Relaxed point defects in Bi4Se5S (C2/m)

Each is one defect in a periodic cell, named by the atoms that it adds and removes. Nearby atoms may have rearranged, and its site needn't be the most stable one. Unless it was free, the lattice is the bulk crystal's, which may come from another functional.

One S vacancy (Bi20S4Se25, charge +2), relaxed in r2SCAN+rVV10:
49
Lattice="9.089 -6.2106 -0.1466 1.8934 8.2809 -7.9286 7.1957 6.2106 7.7821" pbc="T T T"
Se 7.686 4.152 -6.832
Bi 10.308 4.248 -6.354
Se 13.385 4.13 -5.442
Se 4.332 6.215 -5.352
Bi 6.926 2.083 -4.815
Bi 7.041 6.208 -4.77
S 10.062 6.231 -4.045
Bi 13.065 6.201 -3.418
Bi 3.956 4.14 -3.282
Bi 4.09 8.276 -3.225
Se 6.701 -0.005 -2.749
Se 6.664 4.151 -2.697
Se 6.732 8.267 -2.662
Bi 9.771 4.249 -2.028
Bi 9.922 8.276 -2.01
Bi 9.847 -0.049 -1.919
Bi 0.75 1.986 -1.933
Se 12.377 4.1 -1.397
Se 12.493 8.314 -1.381
Se 12.404 -0.096 -1.301
Se 3.361 2.093 -1.27
Se 8.411 -2.016 -0.412
Se 8.645 2.027 -0.304
Se 8.667 10.394 -0.236
Se 9.507 6.176 -0.059
Se 0.471 0.049 0.156
Se 14.904 6.249 0.99
Se 5.848 4.13 1.132
Se 5.701 8.255 1.085
Se 5.722 0.025 1.174
Bi 17.521 6.114 1.586
Bi 8.363 0.023 1.716
Bi 8.274 8.289 1.7
Bi 8.48 4.022 1.769
Se 11.448 -0.053 2.409
Se 11.499 4.131 2.448
Se 11.477 8.28 2.407
Bi 14.189 -0.016 2.971
Bi 14.234 4.144 2.995
Bi 5.166 2.11 3.134
S 8.163 2.08 3.812
S 8.145 6.217 3.848
S 8.143 10.331 3.753
Bi 11.189 2.06 4.502
Bi 11.158 6.168 4.541
Se 13.933 2.046 5.047
Se 13.895 -2.017 5.078
Bi 7.846 4.219 5.859
Se 10.478 4.099 6.51

One S vacancy (Bi20S4Se25, charge +1, atomic moments summing to 0.6 μB), loosely relaxed in r2SCAN+rVV10:
49
Lattice="9.089 -6.2106 -0.1466 1.8934 8.2809 -7.9286 7.1957 6.2106 7.7821" pbc="T T T"
Se 7.598 4.106 -6.808
Bi 10.232 4.193 -6.32
Se 4.352 6.169 -5.383
Bi 7.04 6.205 -4.759
Bi 7.075 2.087 -4.731
S 10.052 6.194 -4.041
Bi 13.051 6.209 -3.437
Bi 3.969 4.15 -3.29
Bi 3.919 8.268 -3.314
Se 15.775 6.242 -2.85
Se 6.698 -0.06 -2.702
Se 6.653 4.206 -2.663
Se 6.583 8.302 -2.716
Bi 9.81 4.163 -2.097
Bi 9.85 0.036 -2.029
Bi 9.849 8.268 -2.023
Bi 0.77 2.001 -1.896
Se 12.423 -0.023 -1.361
Se 12.406 4.096 -1.421
Se 12.43 8.304 -1.4
Se 3.386 2.108 -1.27
Se 8.452 -2.068 -0.38
Se 8.625 2.029 -0.301
Se 8.796 10.398 -0.165
Se 9.382 6.163 -0.125
Se 0.493 0.062 0.152
Se 14.881 6.253 1.026
Se 5.844 4.154 1.134
Se 5.757 8.256 1.113
Se 5.733 0.01 1.179
Bi 8.384 -0.002 1.688
Bi 17.493 6.165 1.669
Bi 8.344 8.274 1.704
Bi 8.464 4.036 1.764
Se 11.494 -4.084 2.428
Se 11.474 -0.016 2.407
Se 11.515 4.132 2.445
Se 11.614 8.254 2.449
Bi 14.222 -0.016 2.992
Bi 14.245 4.131 3.013
Bi 5.145 2.109 3.123
S 8.157 10.376 3.749
S 8.168 2.094 3.819
S 8.149 6.205 3.846
Bi 11.17 2.063 4.51
Bi 11.168 6.172 4.539
Se 13.933 2.033 5.073
Bi 7.852 4.205 5.869
Se 10.473 4.099 6.517

One Se vacancy (Bi20S5Se24, charge +2), loosely relaxed in r2SCAN+rVV10:
49
Lattice="9.089 -6.2106 -0.1466 1.8934 8.2809 -7.9286 7.1957 6.2106 7.7821" pbc="T T T"
Se 7.627 4.06 -6.828
Bi 10.253 4.118 -6.226
Se 4.326 6.191 -5.364
Bi 7.07 2.028 -4.851
Bi 7.006 6.12 -4.734
S 10.019 2.063 -4.078
S 10.094 6.135 -4.018
S 0.978 4.174 -3.94
Bi 3.917 4.126 -3.279
Bi 12.986 6.158 -3.327
Bi 3.958 8.26 -3.315
Se 6.725 4.258 -2.779
Se 6.68 8.283 -2.761
Se 6.659 -0.013 -2.702
Bi 9.82 -0.006 -2.124
Bi 9.805 8.295 -2.106
Bi 9.871 4.13 -2.04
Bi 0.756 2.059 -1.843
Se 12.394 -0.013 -1.406
Se 12.458 4.112 -1.354
Se 12.386 8.291 -1.358
Se 3.395 2.102 -1.267
Se 8.712 6.222 -0.303
Se 8.621 10.37 -0.336
Se 8.692 -2.029 -0.218
Se 8.656 2.015 -0.205
Se 0.445 0.011 0.161
Se 14.908 6.238 0.971
Se 5.801 4.206 1.141
Se 5.829 8.296 1.133
Bi 17.544 6.134 1.565
Bi 8.536 8.259 1.644
Bi 8.458 4.09 1.693
Bi 8.876 -0.026 1.755
Se 11.425 -0.05 2.398
Se 11.49 4.115 2.433
Se 11.49 8.256 2.417
Se 11.445 -4.077 2.471
Bi 14.234 4.132 2.999
Bi 5.347 6.318 3.089
Bi 5.093 2.204 3.171
S 8.05 6.287 3.837
S 8.173 2.117 3.856
Bi 11.19 6.21 4.471
Bi 11.153 2.108 4.587
Se 13.92 2.071 5.077
Se 4.815 4.069 5.131
Bi 7.922 4.156 5.886
Se 10.53 4.091 6.536

One Bi vacancy (Bi19S5Se25, charge -3), loosely relaxed in r2SCAN+rVV10:
49
Lattice="9.089 -6.2106 -0.1466 1.8934 8.2809 -7.9286 7.1957 6.2106 7.7821" pbc="T T T"
Se 7.672 4.185 -6.801
Bi 10.323 4.162 -6.192
Se 4.25 6.255 -5.35
Se 4.284 10.324 -5.346
Bi 7.112 6.379 -4.943
Bi 7.044 2.117 -4.769
S 10.025 2.064 -4.074
S 10.003 6.224 -4.053
Bi 13.018 6.176 -3.46
Bi 3.936 4.194 -3.306
Bi 3.932 8.289 -3.255
Se 15.728 6.214 -2.828
Se 6.703 -0.025 -2.747
Se 6.625 4.186 -2.746
Se 6.69 8.31 -2.709
Bi 9.631 4.164 -2.062
Bi 9.77 8.174 -2.142
Bi 9.752 0.066 -1.871
Bi 0.699 2.164 -1.809
Se 12.394 8.292 -1.467
Se 12.419 0.045 -1.369
Se 12.303 4.103 -1.422
Se 3.36 2.052 -1.29
Se 8.566 2.079 -0.353
Se 17.878 8.331 -0.371
Se 9.28 -2.101 -0.066
Se 9.255 10.352 -0.053
Se 9.508 6.201 0.007
Se 14.835 6.208 0.998
Se 5.838 4.167 1.134
Se 5.778 8.242 1.112
Se 5.736 0.02 1.158
Bi 17.501 6.194 1.591
Bi 8.481 3.946 1.732
Bi 8.376 8.227 1.75
Se 11.515 -0.043 2.403
Se 11.541 4.104 2.4
Se 11.503 8.319 2.447
Bi 5.209 1.943 3
Bi 14.26 4.13 2.994
Bi 14.209 -0.065 3.053
S 17.216 4.147 3.658
S 8.214 6.146 3.797
S 8.134 2.123 3.876
Bi 11.139 2.035 4.451
Bi 11.122 6.204 4.501
Se 13.848 2.1 5.077
Bi 7.894 4.075 5.802
Se 10.528 4.129 6.471

One interstitial S atom (Bi20S6Se25, charge -2), relaxed in r2SCAN+rVV10:
51
Lattice="9.089 -6.2106 -0.1466 1.8934 8.2809 -7.9286 7.1957 6.2106 7.7821" pbc="T T T"
Se 7.632 4.128 -6.711
Bi 10.263 4.021 -6.155
Se 4.327 6.186 -5.342
Bi 7.051 2.027 -4.686
Bi 7.059 6.138 -4.651
S 10.081 2.164 -4.122
S 10.013 6.288 -4.062
Bi 12.981 6.255 -3.511
Bi 3.979 8.265 -3.352
Bi 3.916 4.079 -3.295
Se 15.705 6.134 -2.87
Se 6.743 -0.046 -2.66
Se 6.671 8.37 -2.731
Se 6.593 4.026 -2.631
Bi 9.745 8.166 -2.148
Bi 0.621 2.138 -1.916
Bi 10.017 4.02 -1.792
Bi 9.971 0.225 -1.714
Se 12.669 4.304 -1.486
Se 3.556 6.134 -1.356
Se 12.367 8.231 -1.431
Se 3.225 2.105 -1.225
Se 17.753 8.306 -0.383
Se 8.709 6.116 -0.26
S 7.229 2.037 -0.142
Se 9.119 10.37 -0.073
Se 9.453 -1.907 0.022
Se 10.616 2.145 0.169
Se 14.841 6.194 1.018
Se 5.39 -0.325 1.165
Se 5.803 8.265 1.218
Se 5.462 4.405 1.265
Bi 8.145 3.858 1.443
Bi 8.017 0.124 1.457
Bi 17.471 6.135 1.591
Bi 8.433 8.185 1.83
Se 11.551 8.146 2.426
Se 11.575 0.131 2.466
Se 2.367 2.047 2.512
Se 11.429 4.225 2.504
Bi 14.201 4.158 3.046
Bi 14.243 0.092 3.133
Bi 5.059 2.108 3.08
S 17.184 4.081 3.674
S 8.074 2.076 3.907
S 8.198 6.294 3.913
Bi 11.107 2.107 4.521
Bi 11.163 6.213 4.584
Se 13.773 2.263 5.221
Bi 7.877 4.06 5.879
Se 10.447 4.142 6.599

One interstitial Se atom (Bi20S5Se26, charge -2), relaxed in r2SCAN+rVV10:
51
Lattice="9.089 -6.2106 -0.1466 1.8934 8.2809 -7.9286 7.1957 6.2106 7.7821" pbc="T T T"
Se 7.687 4.147 -6.71
Bi 10.309 4.079 -6.08
Se 4.316 6.192 -5.358
Bi 7.036 2.036 -4.704
Bi 7.063 6.148 -4.646
S 10.077 2.128 -4.105
S 9.995 6.248 -4.065
Bi 12.967 6.253 -3.531
Bi 3.889 4.089 -3.313
Bi 3.978 8.237 -3.309
Se 15.673 6.174 -2.817
Se 6.721 -0.088 -2.705
Se 6.668 8.294 -2.651
Se 6.557 4.057 -2.648
Bi 9.787 8.218 -2.115
Bi 0.605 2.168 -1.916
Bi 10.044 4.006 -1.754
Bi 9.959 0.287 -1.646
Se 12.706 4.325 -1.491
Se 3.566 6.085 -1.357
Se 12.391 8.255 -1.434
Se 3.209 2.12 -1.218
Se 7.365 1.996 -0.389
Se 17.749 8.309 -0.391
Se 8.723 6.09 -0.254
Se 8.756 10.356 -0.227
Se 9.446 -1.931 0.045
Se 10.766 2.161 0.187
Se 14.867 6.223 1.025
Se 5.429 -0.221 1.23
Se 5.79 8.214 1.183
Se 5.49 4.294 1.302
Bi 8.185 3.855 1.442
Bi 8.08 0.113 1.524
Bi 17.507 6.155 1.604
Bi 8.429 8.219 1.798
Se 11.578 0.117 2.449
Se 11.534 8.129 2.391
Se 2.389 2.027 2.544
Se 11.405 4.252 2.503
Bi 14.188 4.142 2.998
Bi 14.25 0.063 3.124
Bi 5.077 2.094 3.219
S 17.159 4.086 3.65
S 8.056 2.032 3.892
S 8.18 6.283 3.913
Bi 11.103 2.111 4.487
Bi 11.135 6.229 4.577
Se 13.762 2.249 5.198
Bi 7.852 4.167 5.895
Se 10.421 4.135 6.595

One interstitial Se atom (Bi20S5Se26, charge -1, atomic moments summing to 0.7 μB), relaxed in r2SCAN+rVV10:
51
Lattice="9.089 -6.2106 -0.1466 1.8934 8.2809 -7.9286 7.1957 6.2106 7.7821" pbc="T T T"
Se 7.689 4.157 -6.717
Bi 10.313 4.068 -6.116
Se 4.311 6.18 -5.351
Se 4.288 10.297 -5.366
Bi 7.043 2.029 -4.715
Bi 7.049 6.143 -4.659
S 10.07 2.131 -4.103
S 9.999 6.243 -4.051
Bi 12.99 6.261 -3.503
Bi 3.938 4.061 -3.326
Bi 3.984 8.251 -3.307
Se 15.689 6.19 -2.815
Se 6.705 -0.033 -2.661
Se 6.671 8.304 -2.654
Se 6.613 4.04 -2.639
Bi 9.808 8.255 -2.077
Bi 10.002 0.08 -1.856
Bi 0.602 2.157 -1.904
Bi 9.987 4.076 -1.896
Se 12.642 4.297 -1.478
Se 12.408 8.259 -1.415
Se 3.575 6.052 -1.343
Se 3.217 2.068 -1.242
Se 17.705 8.307 -0.409
Se 8.656 6.117 -0.256
Se 8.703 10.358 -0.253
Se 7.574 2.062 -0.164
Se 9.486 -1.967 0.043
Se 10.551 2.084 -0.044
Se 14.872 6.205 1.026
Se 5.499 -0.191 1.233
Se 5.776 8.259 1.206
Se 5.472 4.319 1.289
Bi 8.138 4.067 1.631
Bi 17.511 6.15 1.588
Bi 8.148 0.039 1.657
Bi 8.427 8.224 1.772
Se 11.521 0.127 2.445
Se 11.532 8.134 2.38
Se 11.422 4.197 2.455
Bi 14.192 4.16 3.026
Bi 14.202 0.09 3.135
Bi 5.081 2.079 3.231
S 17.198 4.102 3.665
S 8.071 2.023 3.909
S 8.144 6.27 3.893
Bi 11.1 2.125 4.495
Bi 11.135 6.214 4.548
Se 13.766 2.241 5.205
Bi 7.863 4.176 5.909
Se 10.431 4.153 6.598

One interstitial Bi atom (Bi21S5Se25, charge +5), relaxed in r2SCAN+rVV10:
51
Lattice="9.089 -6.2106 -0.1466 1.8934 8.2809 -7.9286 7.1957 6.2106 7.7821" pbc="T T T"
Se 7.801 4.085 -6.636
Bi 10.549 3.989 -6.11
Se 4.409 6.242 -5.4
Bi 7.186 2.119 -4.839
Bi 7.123 6.211 -4.679
S 10.229 2.225 -4.074
S 10.124 -1.943 -4.034
S 10.099 6.208 -3.921
Bi 4.074 4.212 -3.451
Bi 13.05 6.303 -3.366
Bi 4.054 8.261 -3.24
Se 6.8 4.389 -2.731
Se 15.776 6.349 -2.691
Se 6.766 8.301 -2.486
Se 6.534 0.054 -2.1
Bi 10.046 -0.072 -2.008
Bi 9.991 4.133 -2.046
Bi 9.945 8.179 -1.961
Se 3.144 2.14 -1.468
Se 12.576 4.162 -1.392
Se 12.595 8.17 -1.364
Se 3.57 6.299 -1.302
Se 17.801 8.359 -0.357
Se 8.674 10.375 -0.251
Se 8.647 2.045 -0.175
Se 8.734 6.299 -0.218
Se 9.973 -2.014 0.031
Se 6.206 -1.017 -0.007
Bi 4.92 1.766 0.501
Se 5.904 4.382 1.033
Se 14.906 2.208 1.112
Se 14.918 6.262 1.05
Bi 8.616 -0.159 1.534
Bi 8.568 8.24 1.715
Bi 8.501 12.29 1.741
Bi 8.546 4.048 1.76
Se 2.849 2.002 2.402
Se 11.661 8.257 2.432
Se 11.406 0.13 2.481
Se 11.56 4.125 2.457
Bi 14.26 0.093 2.99
Bi 14.309 4.156 2.998
Bi 5.287 2.154 3.794
S 8.29 2.187 3.935
S 8.074 6.253 3.895
Bi 11.085 2.117 4.541
Bi 11.082 6.127 4.508
Se 13.88 2.11 5.093
Bi 16.622 2.053 5.709
Bi 7.978 4.155 5.914
Se 10.529 4.195 6.606

One interstitial Bi atom (Bi21S5Se25, charge +3), relaxed in r2SCAN+rVV10:
51
Lattice="9.089 -6.2106 -0.1466 1.8934 8.2809 -7.9286 7.1957 6.2106 7.7821" pbc="T T T"
Se 7.639 4.105 -6.788
Bi 10.279 4.12 -6.188
Se 13.432 4.192 -5.391
Se 4.378 6.216 -5.328
Bi 7.069 2.064 -4.891
Bi 7.065 6.207 -4.723
S 10.046 2.09 -4.043
S 10.116 6.21 -4.033
S 0.981 4.177 -3.94
Bi 3.918 4.137 -3.325
Bi 13.068 6.233 -3.318
Bi 3.955 8.268 -3.237
Se 15.802 6.306 -2.759
Se 6.668 0.007 -2.719
Se 6.711 4.141 -2.691
Se 6.688 8.224 -2.653
Bi 9.83 -0.053 -2.126
Bi 9.937 4.146 -2.027
Bi 9.845 8.296 -1.996
Bi 0.575 2.071 -1.823
Se 12.394 -0.068 -1.384
Se 3.38 2.116 -1.266
Se 12.494 4.126 -1.317
Se 12.41 8.293 -1.275
Bi 6.229 2.041 -0.716
Se 8.559 -2.08 -0.269
Se 8.574 6.208 -0.276
Se 8.596 10.373 -0.302
Se 9.15 2.069 -0.053
Se 0.553 0.052 0.209
Se 14.946 6.246 0.983
Se 5.772 8.294 1.167
Se 5.891 0.005 1.298
Se 5.84 4.111 1.29
Bi 17.597 6.145 1.589
Bi 8.484 8.239 1.669
Bi 8.664 -0.105 1.873
Bi 8.532 4.222 1.852
Se 11.493 8.24 2.41
Se 11.515 0.024 2.53
Se 11.525 4.077 2.491
Bi 14.314 4.081 2.848
Bi 14.261 0.065 3.148
Bi 5.146 2.102 3.37
S 8.322 2.069 3.912
S 8.133 6.232 3.855
Bi 11.11 6.192 4.48
Bi 11.127 2.076 4.633
Se 14.049 2.053 5.112
Bi 7.911 4.189 5.932
Se 10.512 4.139 6.582

S in place of one Bi atom (Bi19S6Se25, charge +1), loosely relaxed in r2SCAN+rVV10:
50
Lattice="9.089 -6.2106 -0.1466 1.8934 8.2809 -7.9286 7.1957 6.2106 7.7821" pbc="T T T"
Se 7.552 4.146 -6.7
Bi 10.234 4.274 -6.507
Se 4.385 6.26 -5.275
Se 4.342 10.303 -5.343
Bi 7.121 2.077 -4.738
Bi 7.12 6.182 -4.61
S 10.102 2.005 -3.959
S 1.025 4.207 -3.884
S 10.082 6.11 -3.918
Bi 13.083 6.255 -3.457
Bi 4.014 4.143 -3.227
Bi 3.998 8.286 -3.219
Se 6.743 0.014 -2.718
Se 6.719 12.42 -2.68
Se 6.749 4.13 -2.629
Se 6.722 8.34 -2.612
Bi 9.844 -0.006 -2.133
Bi 9.98 4.233 -2.085
Bi 9.838 8.287 -2.095
Bi 0.834 1.982 -2.023
Se 12.537 4.219 -1.359
Se 12.429 8.236 -1.392
Se 12.417 0 -1.342
Se 3.405 2.08 -1.222
Se 7.94 -2.346 -0.825
Se 17.856 8.325 -0.385
Se 8.682 6.203 -0.256
Se 8.12 1.909 -0.238
Se 9.567 10.361 0.05
S 7.886 0.105 1.04
Se 14.927 6.193 0.991
Se 5.688 -0.038 1.082
Se 5.782 4.247 1.249
Se 5.876 8.299 1.189
Bi 17.613 6.245 1.546
Bi 8.48 4.042 1.71
Bi 8.54 8.187 1.706
Se 11.534 0.041 2.434
Se 11.556 4.104 2.46
Se 11.586 8.281 2.482
Bi 14.33 4.206 2.932
Bi 14.234 -0.027 2.992
Bi 5.137 2.066 3.242
S 8.275 6.166 3.806
S 8.318 2.139 3.933
Bi 11.212 6.199 4.512
Bi 11.194 2.095 4.571
Se 14.062 2.191 5.307
Bi 8.011 4.045 5.841
Se 10.604 4.147 6.561

Se in place of one Bi atom (Bi19S5Se26, charge +1), loosely relaxed in r2SCAN+rVV10:
50
Lattice="9.089 -6.2106 -0.1466 1.8934 8.2809 -7.9286 7.1957 6.2106 7.7821" pbc="T T T"
Se 7.696 4.233 -6.776
Bi 10.344 4.079 -6.196
Se 4.283 6.388 -5.253
Se 4.322 10.154 -5.253
Bi 7.068 2.053 -4.77
Bi 7.064 6.2 -4.779
S 10.023 -2.026 -4.105
S 10.04 2.097 -4.117
S 10.046 6.18 -4.069
Bi 13.041 6.149 -3.446
Bi 3.956 4.148 -3.297
Se 4.042 8.259 -3.302
Se 15.785 6.201 -2.855
Se 6.747 0.003 -2.712
Se 6.681 4.093 -2.739
Se 6.325 8.259 -2.611
Bi 9.855 0.016 -2.056
Bi 9.822 4.093 -2.123
Bi 9.749 8.307 -2.035
Bi 0.646 2.148 -1.919
Se 12.537 0.227 -1.557
Se 12.477 3.935 -1.539
Se 12.302 8.17 -1.402
Se 3.274 2.074 -1.275
Se 17.681 8.308 -0.468
Se 8.586 2.045 -0.31
Se 8.604 6.23 -0.332
Se 9.675 -2.036 0.029
Se 9.604 10.375 0.056
Se 14.785 6.148 0.944
Se 5.746 -0.046 1.164
Se 5.729 4.088 1.204
Se 5.836 8.302 1.162
Bi 17.399 6.196 1.518
Bi 8.395 0.002 1.69
Bi 8.431 4.101 1.708
Bi 8.463 8.187 1.751
Se 11.465 4.11 2.431
Se 11.495 0.013 2.459
Se 11.526 8.281 2.455
Bi 14.253 0.017 3.028
Bi 14.24 4.136 2.991
Bi 5.18 2.085 3.162
S 8.164 2.112 3.816
S 8.173 6.213 3.839
Bi 11.136 2.088 4.495
Bi 11.171 6.225 4.535
Se 13.856 2.108 5.077
Bi 7.959 4.151 5.911
Se 10.57 4.196 6.541

Bi in place of one S atom (Bi21S4Se25, charge -1), relaxed in r2SCAN+rVV10:
50
Lattice="9.089 -6.2106 -0.1466 1.8934 8.2809 -7.9286 7.1957 6.2106 7.7821" pbc="T T T"
Se 2.266 8.16 -7.789
Se 7.519 4.165 -6.894
Bi 10.154 4.2 -6.313
Se 4.292 10.276 -5.361
Se 4.282 6.228 -5.293
Bi 6.959 2.071 -4.833
Bi 7.032 6.211 -4.834
S 10.064 6.191 -4.264
Bi 10.033 2.066 -4.112
S 10.001 -2.055 -3.96
Bi 13.043 6.19 -3.459
Bi 3.945 4.137 -3.246
Bi 4.019 8.278 -3.244
Se 6.695 4.121 -2.786
Se 6.819 8.311 -2.76
Se 6.686 0.073 -2.719
Bi 9.725 8.306 -2.064
Bi 9.912 -0.068 -1.91
Bi 0.68 2.055 -1.906
Bi 9.863 4.239 -1.931
Se 12.408 8.194 -1.456
Se 12.467 4.161 -1.34
Se 3.317 2.06 -1.245
Se 3.459 6.183 -1.186
Se 8.709 2.186 -0.289
Se 8.55 6.32 -0.211
Se 9.091 -2.073 -0.145
Se 9.628 10.241 -0.087
Se 14.793 6.185 0.898
Se 14.854 2.152 1.014
Se 5.767 0.006 1.092
Se 5.785 4.167 1.133
Bi 17.397 6.103 1.488
Bi 8.438 4.126 1.724
Bi 8.403 0.007 1.757
Bi 8.446 8.247 1.772
Se 11.478 -0.015 2.411
Se 11.473 4.121 2.44
Se 11.355 8.249 2.461
Bi 14.239 0.035 2.969
Bi 14.219 4.156 3.017
Bi 5.133 2.07 3.084
S 8.175 2.012 3.772
S 8.106 6.269 3.855
Bi 11.13 2.03 4.517
Bi 11.148 6.208 4.546
Se 13.895 -2.056 5.046
Se 13.891 2.082 5.076
Bi 7.844 4.143 5.912
Se 10.498 4.112 6.498

Bi in place of one Se atom (Bi21S5Se24, charge -1), relaxed in r2SCAN+rVV10:
50
Lattice="9.089 -6.2106 -0.1466 1.8934 8.2809 -7.9286 7.1957 6.2106 7.7821" pbc="T T T"
Se 7.68 4.165 -6.734
Bi 10.414 4.096 -6.307
Se 4.301 6.234 -5.303
Bi 7.082 2.087 -4.766
Bi 7.082 6.216 -4.771
S 10.06 2.083 -4.065
S 10.018 6.329 -4.03
S 0.968 4.12 -3.903
Bi 13.044 6.219 -3.428
Bi 3.945 8.291 -3.277
Bi 3.942 4.131 -3.248
Se 6.714 12.351 -2.753
Se 6.697 0.049 -2.686
Se 6.71 4.131 -2.706
Se 6.67 8.34 -2.707
Bi 9.767 0.048 -2.066
Bi 9.728 8.338 -2.104
Bi 9.841 4.138 -2.013
Bi 0.745 2.096 -1.897
Se 12.387 -0.031 -1.403
Se 12.462 4.211 -1.402
Se 12.367 8.256 -1.44
Se 3.34 2.053 -1.2
Bi 17.036 8.248 -0.723
Se 8.692 -2.092 -0.335
Se 8.62 6.211 -0.283
Se 9.589 2.096 0.013
Se 9.525 10.367 0.041
Se 14.796 6.137 1.021
Se 5.845 -0.021 1.115
Se 5.742 4.098 1.105
Se 5.845 8.339 1.171
Bi 17.507 6.217 1.547
Bi 8.376 4.149 1.714
Bi 8.466 -0.067 1.785
Bi 8.492 8.252 1.768
Se 11.559 -0.013 2.426
Se 11.516 4.181 2.443
Se 11.544 8.281 2.448
Se 2.407 2.035 2.553
Bi 14.275 -0.009 2.98
Bi 14.28 4.188 3.012
Bi 5.163 2.014 3.074
S 8.112 1.952 3.721
S 8.191 6.183 3.817
Bi 11.094 2.094 4.493
Bi 11.171 6.219 4.516
Se 13.806 2.05 5.035
Bi 7.996 4.183 5.991
Se 10.66 4.197 6.554
